Relaxed point defects in CaMo2O7 (P21)

Each is one defect in a periodic cell, named by the atoms that it adds and removes. Nearby atoms may have rearranged, and its site needn't be the most stable one. Unless it was free, the lattice is the bulk crystal's, which may come from another functional.

V in place of one Mo atom (Ca6Mo11O42V, charge +2, atomic moments summing to 0.8 μB), loosely relaxed in HSE06:
60
Lattice="6.9899 7.3312 0.0153 -1.4052 7.3312 7.2209 5.5848 -7.3312 7.2362" pbc="T T T"
O 1.214 2.229 0.956
O 5.249 3.702 1.789
V 1.227 3.5 1.955
O 7.754 7.08 2.594
O 2.542 4.167 2.919
Mo 4.432 4.396 3.15
O 4.777 6.033 3.213
O 0.873 2.39 3.514
O 7.862 2.367 3.791
Mo 0.981 0.683 3.981
O 4.907 3.648 4.635
O 2.619 0.288 4.789
O 2.629 7.441 4.809
O 6.777 7.655 5.148
O 6.75 0.261 5.232
Mo 3.306 -0.003 6.508
Mo 3.269 7.331 6.527
Mo 10.242 -0.036 6.554
Ca 4.612 -3.816 6.736
O 4.257 -1.436 6.742
O 2.345 3.547 6.764
O 9.292 3.493 6.754
O 4.34 5.992 6.78
Ca 4.801 3.646 6.889
O 4.249 8.703 6.939
O 4.35 1.274 7.034
Ca 4.891 10.939 7.031
O 11.332 1.222 7.097
O -0.066 4.946 7.355
O 7.017 5.006 7.353
Ca -0.499 7.249 7.424
Ca 6.479 0.094 7.502
O 1.901 7.217 7.546
Ca 6.439 7.301 7.506
O 8.928 7.26 7.528
O 8.86 -0.112 7.556
O 7.96 -2.948 7.732
O 6.76 -2.449 7.706
O 6.978 9.614 7.696
O 6.968 2.351 7.766
Mo 1.024 3.667 7.838
Mo 8.019 3.708 7.874
O 4.606 4 9.15
O 4.953 -3.361 9.292
O 1.711 3.917 9.511
O 8.921 3.98 9.498
O 6.26 -0.164 9.766
O 6.327 7.222 9.762
Mo 3.392 4.404 10.303
Mo 10.507 4.377 10.392
O 3.394 6.056 10.561
O 10.516 5.999 10.714
O 6.749 2.342 10.901
Mo 6.591 0.707 11.236
Mo 6.528 8.047 11.271
O 3.646 3.581 11.815
O 10.582 3.576 11.892
O 8.222 7.601 12.081
O 5.382 0.477 12.457
O 9.779 5.848 13.915

V in place of one Mo atom (Ca6Mo11O42V, charge +1), loosely relaxed in HSE06:
60
Lattice="6.9899 7.3312 0.0153 -1.4052 7.3312 7.2209 5.5848 -7.3312 7.2362" pbc="T T T"
O 2.368 2.759 0.855
O 5.276 3.924 1.778
O 7.76 7.219 2.589
O 2.554 4.594 2.748
Mo 4.414 4.6 3.122
O 4.903 6.187 3.351
O 1.102 2.524 3.483
O 7.78 2.316 3.872
Mo 1.058 0.853 3.954
O 4.719 3.704 4.575
O 2.684 0.361 4.754
O 2.619 7.581 4.877
O 6.768 0.114 5.231
O 6.854 7.92 5.165
Mo 3.303 0.05 6.481
Mo 10.263 -0.032 6.54
Mo 3.262 7.345 6.581
O 4.17 -1.426 6.652
O 9.372 3.536 6.684
O 4.335 5.991 6.738
Ca 4.765 -3.74 6.761
O 2.33 3.489 6.778
Ca 4.82 3.626 6.83
O 4.412 1.268 7.031
Ca 4.873 10.944 7.028
O 11.276 1.267 7.097
O 4.245 8.689 7.072
O 7.023 5.002 7.247
O -0.058 4.945 7.342
Ca 6.51 -0.028 7.544
Ca -0.54 7.25 7.458
Ca 6.466 7.306 7.459
O 8.91 7.34 7.494
O 8.901 -0.197 7.556
O 7.032 2.32 7.597
O 1.892 7.149 7.585
O 6.938 9.628 7.748
Mo 1.01 3.661 7.848
Mo 8.05 3.7 7.75
O 6.616 -5.027 7.928
O 6.48 -2.365 7.965
V 6.858 -3.527 9.066
O 4.593 3.944 9.096
O 4.811 -3.633 9.37
O 8.823 3.917 9.429
O 1.699 3.925 9.52
O 6.337 7.216 9.734
O 6.276 0.215 9.8
Mo 3.407 4.394 10.268
Mo 10.418 4.241 10.378
O 3.439 6.052 10.488
O 10.564 5.881 10.612
O 6.702 2.577 11.223
Mo 6.513 7.986 11.276
Mo 6.574 0.91 11.353
O 3.661 3.592 11.782
O 10.413 3.501 11.927
O 8.223 7.583 12.061
O 5.342 0.508 12.503
O 9.885 5.906 13.901

V in place of one Mo atom (Ca6Mo11O42V, atomic moments summing to 0.8 μB), loosely relaxed in HSE06:
60
Lattice="6.9899 7.3312 0.0153 -1.4052 7.3312 7.2209 5.5848 -7.3312 7.2362" pbc="T T T"
O 5.836 3.921 1.968
O 2.96 3.867 2.286
O 7.687 7.376 2.581
Mo 4.6 4.345 3.106
O 4.622 6.007 3.338
O 7.793 2.395 3.899
O 0.84 2.434 4.003
Mo 0.909 0.765 4.128
O 4.815 3.553 4.636
O 2.589 0.278 4.911
O 2.583 7.636 4.896
O 6.705 0.239 5.268
O 6.692 7.578 5.266
Mo 3.253 0.009 6.604
Mo 10.226 0.038 6.609
Mo 3.244 7.346 6.583
O 4.27 5.964 6.74
O 4.263 -1.386 6.772
O 9.315 3.545 6.84
O 2.311 3.604 6.844
Ca 4.791 -3.719 6.932
Ca 4.752 3.629 6.909
Ca 4.794 10.957 6.944
O 4.284 1.303 7.129
O 11.325 1.277 7.141
O 4.248 8.661 7.12
O -0.129 4.975 7.343
O 6.898 4.962 7.326
O 6.917 -2.377 7.423
Ca 6.437 -0.047 7.549
Ca -0.54 7.314 7.528
Ca 6.444 7.28 7.536
O 8.861 -0.033 7.631
O 1.884 7.178 7.606
O 8.883 7.201 7.646
O 6.988 -4.996 7.657
O 6.945 2.28 7.693
O 6.958 9.617 7.697
V 7.873 -3.631 7.91
Mo 0.944 3.703 7.861
Mo 7.946 3.679 7.856
O 4.473 -3.447 9.209
O 4.461 3.933 9.189
O 8.586 3.94 9.559
O 1.58 3.952 9.564
O 6.263 -0.067 9.815
O 6.293 7.272 9.805
Mo 3.272 4.387 10.359
Mo 10.266 4.362 10.374
O 3.337 6.045 10.594
O 10.345 6.021 10.597
O 6.428 2.402 11.084
Mo 6.484 0.745 11.327
Mo 6.486 8.067 11.333
O 3.488 3.578 11.875
O 10.456 3.564 11.902
O 8.179 7.657 12.131
O 5.289 0.3 12.495
O 7.846 3.584 13.969
O 9.736 5.911 13.986

V in place of one Mo atom (Ca6Mo11O42V, charge -1), relaxed in HSE06:
60
Lattice="6.9899 7.3312 0.0153 -1.4052 7.3312 7.2209 5.5848 -7.3312 7.2362" pbc="T T T"
O 5.865 3.924 2.014
O 2.98 3.9 2.263
O 7.712 7.298 2.592
Mo 4.576 4.356 3.096
O 4.613 6.022 3.339
O 0.821 2.404 3.93
O 7.827 2.397 3.892
Mo 0.923 0.743 4.111
O 4.742 3.555 4.64
O 2.609 0.3 4.91
O 2.593 7.676 4.91
O 6.702 0.266 5.258
O 6.715 7.57 5.268
Mo 3.263 0.014 6.607
Mo 10.256 0.072 6.618
Mo 3.257 7.362 6.596
O 4.248 5.952 6.727
O 4.258 -1.388 6.765
O 2.288 3.592 6.86
Ca 4.731 3.622 6.898
O 9.315 3.557 6.863
Ca 4.975 -3.699 6.988
Ca 4.604 10.979 6.97
O 4.299 1.298 7.141
O 11.32 1.342 7.131
O 4.324 8.614 7.15
O 6.943 -2.378 7.339
O -0.121 5.005 7.344
O 6.88 4.955 7.319
Ca 6.5 -0.142 7.536
Ca 6.443 7.289 7.532
Ca -0.509 7.407 7.521
O 6.951 -4.994 7.646
O 1.91 7.196 7.633
O 8.884 7.209 7.641
O 8.906 -0.018 7.658
O 6.955 2.26 7.678
O 6.935 9.626 7.722
V 7.96 -3.653 7.808
Mo 0.912 3.718 7.87
Mo 7.936 3.672 7.856
O 4.425 -3.412 9.23
O 4.436 3.92 9.191
O 8.548 3.934 9.573
O 1.562 3.971 9.577
O 6.301 -0.058 9.809
O 6.313 7.265 9.809
Mo 3.255 4.388 10.366
Mo 10.219 4.381 10.395
O 3.34 6.048 10.6
O 10.28 6.045 10.617
O 6.406 2.411 11.067
Mo 6.497 0.758 11.323
Mo 6.501 8.069 11.335
O 3.466 3.584 11.883
O 10.434 3.582 11.918
O 8.185 7.656 12.135
O 5.286 0.284 12.461
O 9.828 5.993 14.005
O 7.894 3.549 14.062

V in place of one Mo atom (Ca6Mo11O42V, charge +3), loosely relaxed in HSE06:
60
Lattice="6.9899 7.3312 0.0153 -1.4052 7.3312 7.2209 5.5848 -7.3312 7.2362" pbc="T T T"
O 5.428 3.77 1.81
V 1.001 3.368 1.979
O 0.876 -0.225 2.605
O 2.635 4.512 2.556
Mo 4.61 4.596 3.074
O 5.144 6.176 3.163
O 1.107 2.461 3.534
O 7.781 2.34 3.851
Mo 1.129 0.67 4.009
O 4.788 3.806 4.584
O 2.703 0.193 4.813
O 2.587 7.428 4.806
O 6.886 7.685 5.127
O 6.704 0.2 5.256
Mo 10.22 -0.101 6.539
Mo 3.21 7.333 6.532
Ca 4.602 -3.877 6.631
Mo 3.364 -0.085 6.57
O 2.342 3.467 6.697
O 9.291 3.575 6.725
O 4.351 -1.487 6.834
O 4.26 5.977 6.784
Ca 4.77 3.622 6.864
O 4.224 8.689 6.934
Ca 4.922 10.894 6.963
O 4.347 1.236 7.08
O 11.272 1.18 7.089
O 6.935 4.999 7.243
O -0.052 4.879 7.307
Ca -0.551 7.15 7.382
O 8.958 7.151 7.546
O 1.832 7.259 7.544
Ca 6.389 7.268 7.528
O 8.871 -0.234 7.581
Ca 6.512 0.054 7.551
O 6.981 9.553 7.647
O 6.992 2.344 7.689
Mo 1.039 3.597 7.792
Mo 7.974 3.745 7.8
O 6.619 -5.113 8.113
O 6.789 -2.362 8.132
O 8.047 -2.902 8.341
O 4.636 3.994 9.091
O 4.816 -3.581 9.258
O 1.729 3.852 9.456
O 8.794 4.051 9.469
O 6.179 0.101 9.801
O 6.275 7.217 9.767
Mo 3.405 4.393 10.23
Mo 10.383 4.321 10.361
O 3.367 6.048 10.462
O 10.546 5.927 10.704
O 6.813 2.5 11.081
Mo 6.566 0.858 11.308
Mo 6.47 8.012 11.293
O 3.675 3.593 11.747
O 10.433 3.498 11.842
O 8.175 7.559 12.085
O 5.344 0.602 12.516
O 9.816 5.811 13.88
